Relaxed surfaces of MoO2 (P21/c)

Miller indices refer to the conventional cell with roughly a = 5.6 Å, b = 4.9 Å, c = 5.6 Å, beta = 120.9°. A slab's termination, or an adsorbate's site, needn't be the most stable one. Unless it was free, the lattice is the bulk crystal's, which may come from another functional.

A (100) slab (16 Mo and 32 O atoms), relaxed in RPBE:
48
Lattice="4.925 0 0 0 11.2373 0 0 0 23.5317" pbc="T T F"
O 3.287 2.292 8.206
O 3.53 5.102 8.205
O 3.287 7.911 8.206
O 3.531 10.72 8.206
Mo 4.483 1.105 8.991
Mo 2.334 3.914 8.991
Mo 4.483 6.724 8.991
Mo 2.334 9.533 8.991
O 0.806 2.626 9.454
O 1.086 5.436 9.454
O 0.806 8.245 9.454
O 1.086 11.054 9.454
O 3.566 0.677 10.617
O 3.25 3.486 10.617
O 3.566 6.295 10.618
O 3.251 9.104 10.617
Mo 4.719 2.249 11.185
Mo 2.098 5.058 11.185
Mo 4.72 7.868 11.185
Mo 2.098 10.677 11.185
O 1.227 1.112 11.965
O 0.665 3.922 11.965
O 1.227 6.731 11.965
O 0.666 9.541 11.965
O 3.689 2.275 13.035
O 3.128 5.084 13.035
O 3.689 7.893 13.035
O 3.128 10.703 13.035
Mo 2.257 1.138 13.815
Mo 4.56 3.947 13.815
Mo 2.257 6.757 13.815
Mo 4.561 9.566 13.815
O 1.104 2.711 14.383
O 0.788 5.52 14.383
O 1.104 8.329 14.383
O 0.788 11.139 14.383
O 3.269 0.761 15.545
O 3.548 3.571 15.546
O 3.269 6.38 15.546
O 3.548 9.189 15.546
Mo 2.02 2.282 16.009
Mo 4.797 5.091 16.009
Mo 2.021 7.901 16.01
Mo 4.797 10.71 16.009
O 0.825 1.095 16.795
O 1.067 3.904 16.795
O 0.826 6.713 16.795
O 1.068 9.523 16.794

A (100) slab with H added as an adsorbate (1 H, 32 Mo and 64 O atoms), relaxed in RPBE with the first 48 atoms held:
97
Lattice="9.8501 0 0 0 11.2373 0 0 0 23.5317" pbc="T T F"
O 3.287 2.292 6.956
O 8.212 2.292 6.956
O 3.53 5.102 6.955
O 8.455 5.102 6.955
O 3.287 7.911 6.956
O 8.212 7.911 6.956
O 3.531 10.72 6.956
O 8.456 10.72 6.956
Mo 4.483 1.105 7.741
Mo 9.408 1.105 7.741
Mo 2.334 3.914 7.741
Mo 7.259 3.914 7.741
Mo 4.483 6.724 7.741
Mo 9.408 6.724 7.741
Mo 2.334 9.533 7.741
Mo 7.259 9.533 7.741
O 0.806 2.626 8.204
O 5.731 2.626 8.204
O 1.086 5.436 8.204
O 6.011 5.436 8.204
O 0.806 8.245 8.204
O 5.731 8.245 8.204
O 1.086 11.054 8.204
O 6.011 11.054 8.204
O 3.566 0.677 9.367
O 8.492 0.677 9.367
O 3.25 3.486 9.367
O 8.175 3.486 9.367
O 3.566 6.295 9.368
O 8.491 6.295 9.368
O 3.251 9.104 9.367
O 8.176 9.104 9.367
Mo 4.719 2.249 9.935
Mo 9.644 2.249 9.935
Mo 2.098 5.058 9.935
Mo 7.023 5.058 9.935
Mo 4.72 7.868 9.935
Mo 9.645 7.868 9.935
Mo 2.098 10.677 9.935
Mo 7.023 10.677 9.935
O 1.227 1.112 10.715
O 6.152 1.112 10.715
O 0.665 3.922 10.715
O 5.59 3.922 10.715
O 1.227 6.731 10.715
O 6.152 6.731 10.715
O 0.666 9.541 10.715
O 5.591 9.541 10.715
O 3.684 2.272 11.792
O 8.616 2.269 11.792
O 3.124 5.083 11.777
O 8.051 5.079 11.789
O 3.683 7.89 11.786
O 8.611 7.891 11.781
O 3.119 10.7 11.797
O 8.054 10.708 11.783
Mo 4.566 3.946 12.536
Mo 9.492 9.555 12.541
Mo 2.243 1.127 12.584
Mo 7.174 1.127 12.568
Mo 9.475 3.939 12.566
Mo 2.256 6.75 12.561
Mo 7.186 6.755 12.558
Mo 4.558 9.56 12.568
O 1.093 2.71 13.145
O 6.019 2.699 13.126
O 0.791 5.5 13.14
O 5.718 5.507 13.124
O 1.101 8.316 13.131
O 6.021 8.319 13.132
O 5.712 11.129 13.143
O 0.777 11.138 13.158
O 3.264 0.754 14.339
O 8.19 0.754 14.343
O 3.529 3.584 14.257
O 8.441 3.561 14.308
O 3.275 6.378 14.304
O 8.203 6.368 14.3
O 3.538 9.182 14.305
O 8.459 9.169 14.26
Mo 2.121 2.356 14.705
Mo 4.797 5.106 14.744
Mo 9.654 10.647 14.736
Mo 6.92 2.278 14.757
Mo 9.707 5.074 14.752
Mo 2.012 7.888 14.757
Mo 6.944 7.879 14.751
Mo 4.791 10.689 14.767
O 0.838 6.685 15.549
O 5.752 6.687 15.545
O 1.027 9.505 15.547
O 5.996 9.506 15.546
O 5.745 1.078 15.561
O 1.016 3.844 15.584
O 5.939 3.882 15.559
O 0.843 1.078 15.754
H 0.259 1.655 16.274

A (100) slab with H added as an adsorbate (1 H, 32 Mo and 64 O atoms), relaxed in RPBE with the first 48 atoms held:
97
Lattice="9.8501 0 0 0 11.2373 0 0 0 23.5317" pbc="T T F"
O 3.287 2.292 6.956
O 8.212 2.292 6.956
O 3.53 5.102 6.955
O 8.455 5.102 6.955
O 3.287 7.911 6.956
O 8.212 7.911 6.956
O 3.531 10.72 6.956
O 8.456 10.72 6.956
Mo 4.483 1.105 7.741
Mo 9.408 1.105 7.741
Mo 2.334 3.914 7.741
Mo 7.259 3.914 7.741
Mo 4.483 6.724 7.741
Mo 9.408 6.724 7.741
Mo 2.334 9.533 7.741
Mo 7.259 9.533 7.741
O 0.806 2.626 8.204
O 5.731 2.626 8.204
O 1.086 5.436 8.204
O 6.011 5.436 8.204
O 0.806 8.245 8.204
O 5.731 8.245 8.204
O 1.086 11.054 8.204
O 6.011 11.054 8.204
O 3.566 0.677 9.367
O 8.492 0.677 9.367
O 3.25 3.486 9.367
O 8.175 3.486 9.367
O 3.566 6.295 9.368
O 8.491 6.295 9.368
O 3.251 9.104 9.367
O 8.176 9.104 9.367
Mo 4.719 2.249 9.935
Mo 9.644 2.249 9.935
Mo 2.098 5.058 9.935
Mo 7.023 5.058 9.935
Mo 4.72 7.868 9.935
Mo 9.645 7.868 9.935
Mo 2.098 10.677 9.935
Mo 7.023 10.677 9.935
O 1.227 1.112 10.715
O 6.152 1.112 10.715
O 0.665 3.922 10.715
O 5.59 3.922 10.715
O 1.227 6.731 10.715
O 6.152 6.731 10.715
O 0.666 9.541 10.715
O 5.591 9.541 10.715
O 3.693 2.279 11.779
O 8.624 2.283 11.788
O 3.122 5.082 11.782
O 8.064 5.075 11.774
O 3.683 7.877 11.775
O 8.613 7.909 11.774
O 3.13 10.698 11.781
O 8.057 10.712 11.781
Mo 2.264 1.137 12.554
Mo 7.193 1.152 12.564
Mo 4.558 3.958 12.553
Mo 9.502 3.982 12.602
Mo 2.215 6.738 12.594
Mo 7.2 6.762 12.557
Mo 4.564 9.548 12.566
Mo 9.489 9.574 12.568
O 1.115 2.721 13.131
O 6.029 2.713 13.13
O 0.782 5.523 13.112
O 5.718 5.524 13.121
O 6.034 8.324 13.131
O 0.791 11.143 13.132
O 5.722 11.127 13.128
O 1.092 8.328 13.161
O 8.213 6.398 14.232
O 3.287 0.756 14.275
O 8.2 0.781 14.298
O 3.551 3.578 14.281
O 8.469 3.58 14.284
O 3.252 6.391 14.305
O 3.549 9.19 14.291
O 8.473 9.206 14.291
Mo 2.06 2.262 14.744
Mo 4.798 5.102 14.748
Mo 6.94 2.297 14.763
Mo 2.008 7.92 14.799
Mo 6.973 7.884 14.753
Mo 4.821 10.699 14.763
Mo 9.721 10.73 14.759
Mo 9.704 5.06 14.96
O 0.844 1.1 15.539
O 5.749 1.087 15.539
O 1.108 3.897 15.544
O 5.967 3.899 15.528
O 5.756 6.713 15.519
O 0.844 6.722 15.566
O 1.063 9.545 15.558
O 6 9.517 15.551
H 8.683 5.08 16.361
